Relaxed structures from a DFT study of these cases:
- a 2-atom Cu cluster on W(110), with half a layer of O in threefold hollows (2×1)
- a single Cu adatom on W(110), with half a layer of O in threefold hollows (2×1)
- a 3-atom Cu cluster on W(110), with half a layer of O in threefold hollows (2×1)
- a 4-atom Cu cluster on W(110), with half a layer of O in threefold hollows (2×1)
- a 5-atom Cu cluster on W(110), with half a layer of O in threefold hollows (2×1)
- a 6-atom Cu cluster on W(110), with half a layer of O in threefold hollows (2×1)

They can include metastable forms and reference structures, such as a clean host or a free molecule. Learned potentials proposed many of the starting structures, and made any amorphous part.

A slab (Cu4O8W64), relaxed in r2SCAN+rVV10 with the first 32 atoms held:
76
Lattice="10.9511 0 0 -3.6504 10.3248 0 0 0 26.4" pbc="T T F"
W 0.913 1.291 2
W 3.65 1.291 2
W 6.388 1.291 2
W 9.126 1.291 2
W 0 3.872 2
W 2.738 3.872 2
W 5.476 3.872 2
W 8.213 3.872 2
W -0.913 6.453 2
W 1.825 6.453 2
W 4.563 6.453 2
W 7.301 6.453 2
W -1.825 9.034 2
W 0.913 9.034 2
W 3.65 9.034 2
W 6.388 9.034 2
W 0 0 4.235
W 2.738 0 4.235
W 5.476 0 4.235
W 8.213 0 4.235
W -0.913 2.581 4.235
W 1.825 2.581 4.235
W 4.563 2.581 4.235
W 7.301 2.581 4.235
W -1.825 5.162 4.235
W 0.913 5.162 4.235
W 3.65 5.162 4.235
W 6.388 5.162 4.235
W -2.738 7.744 4.235
W 0 7.744 4.235
W 2.738 7.744 4.235
W 5.476 7.744 4.235
W 3.628 1.301 6.446
W 2.721 3.881 6.447
W 1.811 6.467 6.448
W 0.896 9.052 6.447
W 0.895 1.304 6.51
W 6.378 1.289 6.486
W 9.112 1.3 6.484
W -0.016 3.898 6.497
W 5.465 3.87 6.485
W 8.197 3.889 6.479
W -0.913 6.48 6.486
W 4.557 6.456 6.497
W 7.286 6.466 6.482
W 3.639 9.029 6.486
W 6.37 9.047 6.479
W -1.837 9.059 6.491
W 5.368 0.073 8.643
W 4.455 2.655 8.639
W 2.648 7.822 8.649
W 10.834 0.094 8.744
W 7.273 2.522 8.704
W 1.838 2.56 8.703
W 9.949 2.708 8.7
W 6.387 5.103 8.743
W 0.932 5.151 8.697
W 3.561 5.244 8.651
W 9.05 5.27 8.709
W 0.008 7.731 8.694
W 5.498 7.696 8.747
W 8.114 7.872 8.681
W -0.916 10.306 8.704
W 4.552 10.261 8.726
O 6.768 0.85 9.873
O 1.359 0.924 9.884
O 5.849 3.414 9.88
O 0.506 3.524 9.876
O 4.949 6.035 9.887
O -0.386 6.108 9.885
O 4.055 8.603 9.878
O -1.358 8.676 9.879
Cu 9.227 1.356 10.694
Cu 8.44 3.792 10.715
Cu 7.696 6.195 10.692
Cu 8.97 2.624 12.626

A slab (Cu4O8W64), relaxed in r2SCAN+rVV10 with the first 32 atoms held:
76
Lattice="10.9511 0 0 -3.6504 10.3248 0 0 0 26.4" pbc="T T F"
W 0.913 1.291 2
W 3.65 1.291 2
W 6.388 1.291 2
W 9.126 1.291 2
W 0 3.872 2
W 2.738 3.872 2
W 5.476 3.872 2
W 8.213 3.872 2
W -0.913 6.453 2
W 1.825 6.453 2
W 4.563 6.453 2
W 7.301 6.453 2
W -1.825 9.034 2
W 0.913 9.034 2
W 3.65 9.034 2
W 6.388 9.034 2
W 0 0 4.235
W 2.738 0 4.235
W 5.476 0 4.235
W 8.213 0 4.235
W -0.913 2.581 4.235
W 1.825 2.581 4.235
W 4.563 2.581 4.235
W 7.301 2.581 4.235
W -1.825 5.162 4.235
W 0.913 5.162 4.235
W 3.65 5.162 4.235
W 6.388 5.162 4.235
W -2.738 7.744 4.235
W 0 7.744 4.235
W 2.738 7.744 4.235
W 5.476 7.744 4.235
W 7.287 6.475 6.448
W 6.37 9.056 6.447
W 0.899 1.28 6.474
W 3.634 1.28 6.463
W 6.365 1.305 6.514
W 9.091 1.306 6.454
W -0.004 3.866 6.475
W 2.724 3.894 6.465
W 5.475 3.896 6.506
W 8.19 3.883 6.454
W -0.913 6.452 6.495
W 1.826 6.46 6.49
W 4.567 6.477 6.501
W -1.835 9.025 6.484
W 0.896 9.039 6.475
W 3.641 9.063 6.49
W 10.836 0.069 8.64
W 4.38 2.642 8.624
W 9.921 2.662 8.63
W 9.078 5.265 8.629
W 8.137 7.826 8.645
W 8.2 0.004 8.71
W 1.776 2.484 8.674
W 0.938 5.079 8.741
W 6.442 5.179 8.71
W 0.052 7.687 8.747
W 5.497 7.75 8.703
W 2.655 7.887 8.666
W -0.923 10.222 8.717
W 5.369 0.091 8.755
W 7.336 2.61 8.768
W 3.632 5.235 8.759
O 1.307 0.813 9.873
O 6.825 0.936 9.913
O 0.402 3.372 9.895
O -0.491 6.013 9.887
O 5.13 6.165 9.913
O -1.407 8.58 9.88
O 4.125 8.691 9.877
O 6.693 3.825 10.239
Cu 3.695 1.453 10.664
Cu 2.694 3.872 10.701
Cu 2.164 6.287 10.651
Cu 4.983 3.49 10.946

A slab (Cu4O8W64), relaxed in RPBE with the first 32 atoms held:
76
Lattice="10.9511 0 0 -3.6504 10.3248 0 0 0 26.4" pbc="T T F"
W 0.913 1.291 2
W 3.65 1.291 2
W 6.388 1.291 2
W 9.126 1.291 2
W 0 3.872 2
W 2.738 3.872 2
W 5.476 3.872 2
W 8.213 3.872 2
W -0.913 6.453 2
W 1.825 6.453 2
W 4.563 6.453 2
W 7.301 6.453 2
W -1.825 9.034 2
W 0.913 9.034 2
W 3.65 9.034 2
W 6.388 9.034 2
W 0 0 4.235
W 2.738 0 4.235
W 5.476 0 4.235
W 8.213 0 4.235
W -0.913 2.581 4.235
W 1.825 2.581 4.235
W 4.563 2.581 4.235
W 7.301 2.581 4.235
W -1.825 5.162 4.235
W 0.913 5.162 4.235
W 3.65 5.162 4.235
W 6.388 5.162 4.235
W -2.738 7.744 4.235
W 0 7.744 4.235
W 2.738 7.744 4.235
W 5.476 7.744 4.235
W 0.905 1.284 6.53
W 3.634 1.294 6.521
W 6.378 1.312 6.537
W 9.108 1.31 6.486
W -0.011 3.866 6.521
W 2.721 3.863 6.516
W 8.175 3.885 6.491
W -0.914 6.45 6.523
W 1.815 6.473 6.516
W 7.274 6.463 6.498
W -1.824 9.033 6.541
W 0.913 9.039 6.54
W 3.655 9.051 6.549
W 6.372 9.053 6.493
W 5.451 3.882 6.559
W 4.559 6.468 6.558
W 10.875 0.095 8.724
W 9.921 2.655 8.716
W 3.471 5.221 8.744
W 9.005 5.245 8.702
W 8.162 7.855 8.708
W 8.23 0.008 8.783
W 5.389 0.132 8.759
W 1.806 2.494 8.809
W 7.28 2.59 8.789
W 4.459 2.664 8.836
W 0.857 5.081 8.776
W 0.024 7.678 8.838
W 2.724 7.81 8.849
W 5.522 7.759 8.797
W -0.875 10.276 8.835
W 6.414 5.202 8.864
O 1.329 0.842 10.01
O 6.871 0.951 9.998
O 0.374 3.401 9.993
O 5.932 3.515 10.043
O -0.548 5.959 10.003
O -1.419 8.598 10.012
O 4.235 8.757 10.039
O 5.956 6.47 10.392
Cu 1.292 8.845 10.842
Cu 2.927 3.929 10.854
Cu 1.941 6.397 10.889
Cu 4.273 5.961 11.151

A slab (Cu4O8W64), relaxed in PBEsol with the first 32 atoms held:
76
Lattice="10.9511 0 0 -3.6504 10.3248 0 0 0 26.4" pbc="T T F"
W 0.913 1.291 2
W 3.65 1.291 2
W 6.388 1.291 2
W 9.126 1.291 2
W 0 3.872 2
W 2.738 3.872 2
W 5.476 3.872 2
W 8.213 3.872 2
W -0.913 6.453 2
W 1.825 6.453 2
W 4.563 6.453 2
W 7.301 6.453 2
W -1.825 9.034 2
W 0.913 9.034 2
W 3.65 9.034 2
W 6.388 9.034 2
W 0 0 4.235
W 2.738 0 4.235
W 5.476 0 4.235
W 8.213 0 4.235
W -0.913 2.581 4.235
W 1.825 2.581 4.235
W 4.563 2.581 4.235
W 7.301 2.581 4.235
W -1.825 5.162 4.235
W 0.913 5.162 4.235
W 3.65 5.162 4.235
W 6.388 5.162 4.235
W -2.738 7.744 4.235
W 0 7.744 4.235
W 2.738 7.744 4.235
W 5.476 7.744 4.235
W 9.107 1.315 6.435
W 8.174 3.89 6.444
W 7.276 6.465 6.446
W 6.375 9.058 6.439
W 0.903 1.28 6.47
W 3.634 1.296 6.466
W 6.378 1.321 6.475
W -0.015 3.861 6.46
W 2.716 3.858 6.451
W 5.45 3.887 6.499
W -0.917 6.448 6.464
W 1.81 6.478 6.455
W 4.562 6.478 6.488
W -1.823 9.034 6.483
W 0.914 9.042 6.483
W 3.656 9.059 6.487
W 10.882 0.096 8.624
W 5.401 0.155 8.649
W 9.925 2.656 8.615
W 3.475 5.224 8.588
W 9.004 5.249 8.61
W 8.164 7.856 8.609
W 8.231 0.015 8.674
W 1.809 2.482 8.697
W 7.28 2.593 8.681
W 4.46 2.681 8.734
W 0.852 5.063 8.657
W 0.019 7.656 8.722
W 2.736 7.831 8.734
W 5.523 7.765 8.685
W -0.865 10.267 8.728
W 6.414 5.204 8.755
O 1.343 0.838 9.863
O 6.878 0.958 9.854
O 0.394 3.393 9.852
O 5.922 3.52 9.892
O -0.522 5.955 9.871
O -1.397 8.593 9.867
O 4.232 8.761 9.893
O 5.864 6.447 10.237
Cu 2.822 4.041 10.627
Cu 1.262 8.868 10.607
Cu 1.824 6.452 10.65
Cu 4.132 6.101 10.864

A slab (Cu4O8W64), relaxed in RPBE with the first 32 atoms held:
76
Lattice="10.9511 0 0 -3.6504 10.3248 0 0 0 26.4" pbc="T T F"
W 0.913 1.291 2
W 3.65 1.291 2
W 6.388 1.291 2
W 9.126 1.291 2
W 0 3.872 2
W 2.738 3.872 2
W 5.476 3.872 2
W 8.213 3.872 2
W -0.913 6.453 2
W 1.825 6.453 2
W 4.563 6.453 2
W 7.301 6.453 2
W -1.825 9.034 2
W 0.913 9.034 2
W 3.65 9.034 2
W 6.388 9.034 2
W 0 0 4.235
W 2.738 0 4.235
W 5.476 0 4.235
W 8.213 0 4.235
W -0.913 2.581 4.235
W 1.825 2.581 4.235
W 4.563 2.581 4.235
W 7.301 2.581 4.235
W -1.825 5.162 4.235
W 0.913 5.162 4.235
W 3.65 5.162 4.235
W 6.388 5.162 4.235
W -2.738 7.744 4.235
W 0 7.744 4.235
W 2.738 7.744 4.235
W 5.476 7.744 4.235
W 3.627 1.301 6.485
W 6.379 1.292 6.533
W 9.11 1.302 6.532
W -0.018 3.894 6.546
W 2.718 3.882 6.487
W 5.467 3.871 6.532
W 8.198 3.889 6.528
W -0.915 6.473 6.536
W 1.809 6.468 6.489
W 4.557 6.457 6.543
W 7.287 6.465 6.531
W 3.64 9.033 6.534
W 6.37 9.048 6.526
W -1.838 9.053 6.539
W 0.895 9.051 6.485
W 0.894 1.3 6.556
W 5.366 0.082 8.72
W 4.449 2.664 8.717
W 3.55 5.251 8.729
W 2.642 7.834 8.727
W 10.836 0.092 8.831
W 7.266 2.544 8.806
W 1.83 2.566 8.783
W 9.94 2.695 8.798
W 6.371 5.125 8.834
W 0.921 5.152 8.78
W 9.036 5.258 8.816
W -0.002 7.731 8.776
W 5.48 7.715 8.832
W 8.108 7.86 8.773
W -0.922 10.308 8.784
W 4.545 10.285 8.822
O 1.375 0.928 10.009
O 6.75 0.864 9.993
O 5.828 3.432 9.999
O 0.517 3.53 10.004
O 4.928 6.047 10.006
O -0.372 6.116 10.016
O 4.046 8.614 10.005
O -1.355 8.681 10.001
Cu 9.348 1.28 10.904
Cu 8.551 3.728 10.937
Cu 7.714 6.178 10.88
Cu 8.948 2.498 12.941

A slab (Cu4O8W64), relaxed in PBEsol with the first 32 atoms held:
76
Lattice="10.9511 0 0 -3.6504 10.3248 0 0 0 26.4" pbc="T T F"
W 0.913 1.291 2
W 3.65 1.291 2
W 6.388 1.291 2
W 9.126 1.291 2
W 0 3.872 2
W 2.738 3.872 2
W 5.476 3.872 2
W 8.213 3.872 2
W -0.913 6.453 2
W 1.825 6.453 2
W 4.563 6.453 2
W 7.301 6.453 2
W -1.825 9.034 2
W 0.913 9.034 2
W 3.65 9.034 2
W 6.388 9.034 2
W 0 0 4.235
W 2.738 0 4.235
W 5.476 0 4.235
W 8.213 0 4.235
W -0.913 2.581 4.235
W 1.825 2.581 4.235
W 4.563 2.581 4.235
W 7.301 2.581 4.235
W -1.825 5.162 4.235
W 0.913 5.162 4.235
W 3.65 5.162 4.235
W 6.388 5.162 4.235
W -2.738 7.744 4.235
W 0 7.744 4.235
W 2.738 7.744 4.235
W 5.476 7.744 4.235
W 3.627 1.302 6.434
W 2.719 3.882 6.436
W 1.811 6.468 6.436
W 0.895 9.053 6.435
W 0.893 1.304 6.495
W 6.377 1.288 6.471
W 9.111 1.302 6.475
W -0.017 3.899 6.481
W 5.466 3.869 6.472
W 8.196 3.889 6.469
W -0.914 6.48 6.47
W 4.557 6.456 6.483
W 7.287 6.467 6.473
W 3.638 9.029 6.472
W 6.369 9.048 6.47
W -1.838 9.061 6.476
W 5.367 0.079 8.62
W 4.453 2.661 8.617
W 3.558 5.25 8.627
W 2.648 7.829 8.626
W 10.835 0.105 8.725
W 7.264 2.522 8.684
W 1.83 2.565 8.677
W 9.953 2.719 8.679
W 6.375 5.101 8.721
W 0.924 5.155 8.671
W 9.053 5.281 8.686
W -0.001 7.735 8.666
W 5.491 7.697 8.721
W 8.117 7.882 8.664
W -0.925 10.31 8.676
W 4.542 10.263 8.705
O 6.768 0.849 9.852
O 1.368 0.929 9.861
O 5.849 3.416 9.858
O 0.513 3.531 9.855
O 4.949 6.036 9.863
O -0.38 6.113 9.862
O 4.061 8.601 9.856
O -1.348 8.683 9.857
Cu 7.695 6.194 10.649
Cu 9.238 1.353 10.655
Cu 8.459 3.789 10.68
Cu 8.976 2.61 12.593

A slab (Cu5O8W64), relaxed in r2SCAN+rVV10 with the first 32 atoms held:
77
Lattice="10.9511 0 0 -3.6504 10.3248 0 0 0 26.4" pbc="T T F"
W 0.913 1.291 2
W 3.65 1.291 2
W 6.388 1.291 2
W 9.126 1.291 2
W 0 3.872 2
W 2.738 3.872 2
W 5.476 3.872 2
W 8.213 3.872 2
W -0.913 6.453 2
W 1.825 6.453 2
W 4.563 6.453 2
W 7.301 6.453 2
W -1.825 9.034 2
W 0.913 9.034 2
W 3.65 9.034 2
W 6.388 9.034 2
W 0 0 4.235
W 2.738 0 4.235
W 5.476 0 4.235
W 8.213 0 4.235
W -0.913 2.581 4.235
W 1.825 2.581 4.235
W 4.563 2.581 4.235
W 7.301 2.581 4.235
W -1.825 5.162 4.235
W 0.913 5.162 4.235
W 3.65 5.162 4.235
W 6.388 5.162 4.235
W -2.738 7.744 4.235
W 0 7.744 4.235
W 2.738 7.744 4.235
W 5.476 7.744 4.235
W 7.284 6.472 6.444
W 6.371 9.056 6.445
W 0.903 1.28 6.478
W 3.639 1.297 6.482
W 6.367 1.31 6.523
W 9.103 1.308 6.451
W -0.004 3.86 6.474
W 2.73 3.888 6.478
W 5.466 3.902 6.51
W 8.192 3.883 6.451
W -0.921 6.452 6.488
W 1.816 6.47 6.477
W 4.557 6.476 6.511
W -1.836 9.024 6.474
W 0.9 9.044 6.479
W 3.644 9.066 6.489
W 10.846 0.072 8.639
W 9.929 2.651 8.645
W 9.031 5.246 8.644
W 8.139 7.821 8.638
W 1.795 2.499 8.682
W 7.324 2.566 8.724
W 4.445 2.69 8.715
W 0.88 5.058 8.684
W 6.417 5.156 8.703
W 3.53 5.253 8.74
W 0.048 7.674 8.743
W 5.497 7.746 8.696
W 2.664 7.879 8.686
W -0.918 10.226 8.702
W 4.566 10.318 8.706
W 5.362 0.096 8.751
O 1.329 0.814 9.889
O 6.834 0.924 9.893
O 0.415 3.388 9.924
O -0.498 5.994 9.899
O -1.4 8.574 9.868
O 4.149 8.7 9.885
O 6.115 3.568 9.998
O 5.239 6.188 9.988
Cu 1.771 6.47 10.629
Cu 3.437 1.458 10.664
Cu 2.408 3.961 10.78
Cu 4.614 3.42 11.258
Cu 3.874 5.727 11.336

A slab (Cu5O8W64), relaxed in r2SCAN+rVV10 with the first 32 atoms held:
77
Lattice="10.9511 0 0 -3.6504 10.3248 0 0 0 26.4" pbc="T T F"
W 0.913 1.291 2
W 3.65 1.291 2
W 6.388 1.291 2
W 9.126 1.291 2
W 0 3.872 2
W 2.738 3.872 2
W 5.476 3.872 2
W 8.213 3.872 2
W -0.913 6.453 2
W 1.825 6.453 2
W 4.563 6.453 2
W 7.301 6.453 2
W -1.825 9.034 2
W 0.913 9.034 2
W 3.65 9.034 2
W 6.388 9.034 2
W 0 0 4.235
W 2.738 0 4.235
W 5.476 0 4.235
W 8.213 0 4.235
W -0.913 2.581 4.235
W 1.825 2.581 4.235
W 4.563 2.581 4.235
W 7.301 2.581 4.235
W -1.825 5.162 4.235
W 0.913 5.162 4.235
W 3.65 5.162 4.235
W 6.388 5.162 4.235
W -2.738 7.744 4.235
W 0 7.744 4.235
W 2.738 7.744 4.235
W 5.476 7.744 4.235
W 3.633 1.313 6.445
W 0.896 9.054 6.445
W 0.908 1.321 6.49
W 6.378 1.282 6.474
W 9.116 1.301 6.478
W -0.02 3.891 6.521
W 2.717 3.89 6.452
W 5.467 3.862 6.477
W 8.202 3.877 6.481
W 4.559 6.442 6.472
W -0.921 6.483 6.508
W 1.803 6.464 6.452
W 7.293 6.468 6.476
W 3.643 9.033 6.487
W -1.831 9.057 6.513
W 6.38 9.052 6.476
W 5.403 0.08 8.637
W 4.459 2.653 8.64
W 3.54 5.236 8.644
W 2.643 7.83 8.646
W 2.762 0.003 8.699
W 10.88 0.13 8.692
W 7.296 2.485 8.703
W 1.829 2.575 8.707
W 9.926 2.675 8.748
W 0.935 5.148 8.725
W 6.362 5.082 8.683
W 9.009 5.266 8.708
W 5.442 7.642 8.678
W 0.03 7.739 8.706
W 8.088 7.828 8.739
W 4.612 10.261 8.742
O 6.815 0.834 9.868
O 1.413 0.959 9.887
O 5.892 3.398 9.889
O 0.446 3.505 9.892
O 4.989 5.975 9.926
O 4.071 8.578 9.901
O -0.273 6.15 9.999
O -1.13 8.778 9.999
Cu 6.295 9.067 10.631
Cu 7.998 4.05 10.666
Cu 6.928 6.561 10.8
Cu -1.807 6.044 11.222
Cu -2.542 8.35 11.306

A slab (Cu5O8W64), relaxed in r2SCAN+rVV10 with the first 32 atoms held:
77
Lattice="10.9511 0 0 -3.6504 10.3248 0 0 0 26.4" pbc="T T F"
W 0.913 1.291 2
W 3.65 1.291 2
W 6.388 1.291 2
W 9.126 1.291 2
W 0 3.872 2
W 2.738 3.872 2
W 5.476 3.872 2
W 8.213 3.872 2
W -0.913 6.453 2
W 1.825 6.453 2
W 4.563 6.453 2
W 7.301 6.453 2
W -1.825 9.034 2
W 0.913 9.034 2
W 3.65 9.034 2
W 6.388 9.034 2
W 0 0 4.235
W 2.738 0 4.235
W 5.476 0 4.235
W 8.213 0 4.235
W -0.913 2.581 4.235
W 1.825 2.581 4.235
W 4.563 2.581 4.235
W 7.301 2.581 4.235
W -1.825 5.162 4.235
W 0.913 5.162 4.235
W 3.65 5.162 4.235
W 6.388 5.162 4.235
W -2.738 7.744 4.235
W 0 7.744 4.235
W 2.738 7.744 4.235
W 5.476 7.744 4.235
W 9.102 1.302 6.448
W 8.196 3.882 6.446
W 7.288 6.47 6.442
W 6.37 9.052 6.447
W 0.901 1.283 6.478
W 3.64 1.299 6.484
W 6.369 1.307 6.518
W -0.007 3.867 6.482
W 2.724 3.891 6.474
W 5.464 3.9 6.501
W -0.917 6.452 6.496
W 1.817 6.463 6.488
W 4.563 6.479 6.491
W -1.835 9.027 6.481
W 0.895 9.046 6.479
W 3.64 9.063 6.489
W 10.843 0.073 8.639
W 9.93 2.654 8.64
W 9.043 5.245 8.648
W 8.129 7.815 8.646
W 1.793 2.501 8.684
W 7.323 2.564 8.711
W 4.442 2.709 8.683
W 0.912 5.084 8.743
W 6.409 5.163 8.685
W 3.583 5.259 8.738
W 0.035 7.684 8.749
W 5.487 7.729 8.7
W 2.645 7.89 8.668
W -0.927 10.234 8.718
W 4.559 10.311 8.705
W 5.357 0.091 8.759
O 1.309 0.824 9.891
O 6.834 0.929 9.895
O 0.39 3.386 9.899
O -0.521 6.017 9.892
O 5.1 6.114 9.899
O -1.419 8.583 9.877
O 4.133 8.683 9.88
O 6.125 3.571 9.993
Cu 3.572 1.384 10.683
Cu 2.696 3.895 10.727
Cu 2.142 6.297 10.659
Cu 4.886 3.253 11.367
Cu 3.151 2.648 12.716

A slab (Cu5O8W64), relaxed in r2SCAN+rVV10 with the first 32 atoms held:
77
Lattice="10.9511 0 0 -3.6504 10.3248 0 0 0 26.4" pbc="T T F"
W 0.913 1.291 2
W 3.65 1.291 2
W 6.388 1.291 2
W 9.126 1.291 2
W 0 3.872 2
W 2.738 3.872 2
W 5.476 3.872 2
W 8.213 3.872 2
W -0.913 6.453 2
W 1.825 6.453 2
W 4.563 6.453 2
W 7.301 6.453 2
W -1.825 9.034 2
W 0.913 9.034 2
W 3.65 9.034 2
W 6.388 9.034 2
W 0 0 4.235
W 2.738 0 4.235
W 5.476 0 4.235
W 8.213 0 4.235
W -0.913 2.581 4.235
W 1.825 2.581 4.235
W 4.563 2.581 4.235
W 7.301 2.581 4.235
W -1.825 5.162 4.235
W 0.913 5.162 4.235
W 3.65 5.162 4.235
W 6.388 5.162 4.235
W -2.738 7.744 4.235
W 0 7.744 4.235
W 2.738 7.744 4.235
W 5.476 7.744 4.235
W 9.102 1.303 6.449
W 8.196 3.882 6.449
W 7.288 6.472 6.444
W 6.368 9.048 6.448
W 0.898 1.28 6.474
W 3.639 1.3 6.486
W 6.367 1.309 6.521
W -0.005 3.867 6.481
W 2.725 3.888 6.477
W 5.469 3.899 6.501
W -0.919 6.455 6.495
W 1.813 6.465 6.48
W 4.557 6.476 6.497
W -1.836 9.027 6.482
W 0.896 9.047 6.48
W 3.639 9.062 6.489
W 10.839 0.073 8.636
W 9.934 2.66 8.644
W 9.043 5.242 8.647
W 1.79 2.502 8.684
W 7.321 2.565 8.72
W 4.446 2.703 8.708
W 0.91 5.096 8.726
W 6.413 5.159 8.684
W 3.577 5.263 8.715
W 0.035 7.687 8.744
W 5.491 7.732 8.703
W 8.128 7.82 8.651
W 2.643 7.877 8.674
W -0.922 10.242 8.717
W 4.56 10.311 8.707
W 5.362 0.094 8.754
O 1.31 0.82 9.884
O 6.837 0.927 9.896
O 0.401 3.398 9.915
O -0.518 6.024 9.884
O 5.089 6.112 9.888
O -1.417 8.59 9.875
O 4.128 8.678 9.878
O 6.117 3.579 9.993
Cu 3.582 1.468 10.673
Cu 2.514 3.874 10.708
Cu 2.187 6.311 10.71
Cu 4.699 3.551 11.308
Cu 3.298 5.087 12.501

A slab (Cu5O8W64), relaxed in r2SCAN+rVV10 with the first 32 atoms held:
77
Lattice="10.9511 0 0 -3.6504 10.3248 0 0 0 26.4" pbc="T T F"
W 0.913 1.291 2
W 3.65 1.291 2
W 6.388 1.291 2
W 9.126 1.291 2
W 0 3.872 2
W 2.738 3.872 2
W 5.476 3.872 2
W 8.213 3.872 2
W -0.913 6.453 2
W 1.825 6.453 2
W 4.563 6.453 2
W 7.301 6.453 2
W -1.825 9.034 2
W 0.913 9.034 2
W 3.65 9.034 2
W 6.388 9.034 2
W 0 0 4.235
W 2.738 0 4.235
W 5.476 0 4.235
W 8.213 0 4.235
W -0.913 2.581 4.235
W 1.825 2.581 4.235
W 4.563 2.581 4.235
W 7.301 2.581 4.235
W -1.825 5.162 4.235
W 0.913 5.162 4.235
W 3.65 5.162 4.235
W 6.388 5.162 4.235
W -2.738 7.744 4.235
W 0 7.744 4.235
W 2.738 7.744 4.235
W 5.476 7.744 4.235
W 8.184 3.886 6.449
W 0.923 1.285 6.493
W 3.651 1.297 6.48
W 6.369 1.318 6.479
W 9.122 1.292 6.464
W -0.012 3.864 6.489
W 2.728 3.857 6.462
W 5.468 3.88 6.496
W -0.924 6.461 6.484
W 1.811 6.451 6.454
W 4.563 6.467 6.469
W 7.274 6.465 6.485
W -1.82 9.044 6.507
W 0.909 9.042 6.471
W 6.399 9.035 6.491
W 3.646 9.052 6.47
W 8.193 0.048 8.604
W 9.983 2.652 8.636
W 3.556 5.214 8.608
W 9.076 5.195 8.622
W 5.464 0.085 8.69
W 10.889 0.053 8.745
W 1.858 2.474 8.736
W 7.332 2.614 8.692
W 4.489 2.653 8.727
W 0.912 5.066 8.717
W 0.012 7.655 8.706
W 8.193 7.741 8.74
W 2.705 7.798 8.661
W 5.459 7.811 8.701
W -0.86 10.253 8.739
W 6.361 5.195 8.78
O 1.385 0.83 9.926
O 6.929 1.002 9.881
O 0.439 3.384 9.892
O 5.982 3.502 9.893
O -0.498 5.96 9.882
O -1.364 8.586 9.923
O 6.807 6.896 9.984
O 5.835 9.514 9.956
Cu 3.064 4.031 10.675
Cu 4.553 6.183 10.678
Cu 2.2 6.438 10.726
Cu 1.354 8.79 10.659
Cu 3.758 8.496 10.813

A slab (Cu5O8W64), relaxed in RPBE with the first 32 atoms held:
77
Lattice="10.9511 0 0 -3.6504 10.3248 0 0 0 26.4" pbc="T T F"
W 0.913 1.291 2
W 3.65 1.291 2
W 6.388 1.291 2
W 9.126 1.291 2
W 0 3.872 2
W 2.738 3.872 2
W 5.476 3.872 2
W 8.213 3.872 2
W -0.913 6.453 2
W 1.825 6.453 2
W 4.563 6.453 2
W 7.301 6.453 2
W -1.825 9.034 2
W 0.913 9.034 2
W 3.65 9.034 2
W 6.388 9.034 2
W 0 0 4.235
W 2.738 0 4.235
W 5.476 0 4.235
W 8.213 0 4.235
W -0.913 2.581 4.235
W 1.825 2.581 4.235
W 4.563 2.581 4.235
W 7.301 2.581 4.235
W -1.825 5.162 4.235
W 0.913 5.162 4.235
W 3.65 5.162 4.235
W 6.388 5.162 4.235
W -2.738 7.744 4.235
W 0 7.744 4.235
W 2.738 7.744 4.235
W 5.476 7.744 4.235
W 0.903 1.284 6.523
W 3.637 1.302 6.543
W 9.099 1.305 6.482
W 0.001 3.863 6.525
W 2.73 3.888 6.541
W 8.19 3.883 6.486
W -0.916 6.452 6.536
W 1.816 6.466 6.528
W 7.283 6.471 6.481
W -1.834 9.026 6.523
W 0.897 9.044 6.529
W 3.641 9.061 6.531
W 6.368 9.053 6.48
W 6.365 1.306 6.566
W 5.46 3.895 6.563
W 4.558 6.473 6.551
W 10.837 0.071 8.708
W 9.918 2.651 8.711
W 9.028 5.249 8.717
W 8.135 7.825 8.718
W 5.357 0.094 8.842
W 1.782 2.498 8.797
W 7.31 2.569 8.793
W 4.435 2.694 8.844
W 0.891 5.072 8.806
W 6.406 5.159 8.782
W 3.548 5.273 8.835
W 0.035 7.678 8.838
W 5.487 7.75 8.775
W 2.656 7.876 8.765
W -0.935 10.239 8.805
W 4.553 10.32 8.782
O 1.281 0.808 10.005
O 6.848 0.929 10.017
O 0.348 3.381 10.019
O -0.533 5.991 10.016
O -1.413 8.574 10.002
O 4.149 8.705 10.003
O 6.146 3.58 10.116
O 5.244 6.191 10.103
Cu 1.969 6.403 10.824
Cu 3.668 1.318 10.86
Cu 2.701 3.843 10.901
Cu 4.869 3.25 11.685
Cu 4.086 5.609 11.701

A slab (Cu5O8W64), relaxed in PBEsol with the first 32 atoms held:
77
Lattice="10.9511 0 0 -3.6504 10.3248 0 0 0 26.4" pbc="T T F"
W 0.913 1.291 2
W 3.65 1.291 2
W 6.388 1.291 2
W 9.126 1.291 2
W 0 3.872 2
W 2.738 3.872 2
W 5.476 3.872 2
W 8.213 3.872 2
W -0.913 6.453 2
W 1.825 6.453 2
W 4.563 6.453 2
W 7.301 6.453 2
W -1.825 9.034 2
W 0.913 9.034 2
W 3.65 9.034 2
W 6.388 9.034 2
W 0 0 4.235
W 2.738 0 4.235
W 5.476 0 4.235
W 8.213 0 4.235
W -0.913 2.581 4.235
W 1.825 2.581 4.235
W 4.563 2.581 4.235
W 7.301 2.581 4.235
W -1.825 5.162 4.235
W 0.913 5.162 4.235
W 3.65 5.162 4.235
W 6.388 5.162 4.235
W -2.738 7.744 4.235
W 0 7.744 4.235
W 2.738 7.744 4.235
W 5.476 7.744 4.235
W 9.102 1.308 6.436
W 8.19 3.884 6.438
W 7.283 6.473 6.433
W 6.369 9.056 6.431
W 0.903 1.279 6.463
W 3.638 1.297 6.476
W 6.364 1.312 6.507
W -0.003 3.857 6.461
W 2.729 3.888 6.471
W 5.464 3.903 6.494
W -0.918 6.45 6.476
W 1.816 6.47 6.47
W 4.557 6.478 6.496
W -1.836 9.022 6.459
W 0.9 9.045 6.472
W 3.642 9.068 6.472
W 10.846 0.073 8.613
W 9.927 2.654 8.62
W 9.031 5.25 8.621
W 8.142 7.828 8.613
W 8.207 0.001 8.676
W 5.361 0.108 8.734
W 1.786 2.485 8.668
W 7.317 2.571 8.695
W 4.448 2.708 8.693
W 0.879 5.048 8.671
W 6.412 5.162 8.68
W 3.539 5.27 8.715
W 0.048 7.668 8.726
W 5.49 7.753 8.671
W 2.675 7.896 8.664
W -0.931 10.22 8.681
O -1.393 8.564 9.848
O 1.321 0.804 9.866
O 6.844 0.931 9.868
O 0.4 3.376 9.897
O -0.501 5.987 9.869
O 4.16 8.717 9.863
O 6.142 3.581 9.98
O 5.286 6.214 9.986
Cu 3.525 1.411 10.614
Cu 1.843 6.455 10.585
Cu 2.477 3.944 10.715
Cu 4.664 3.384 11.249
Cu 3.941 5.691 11.306
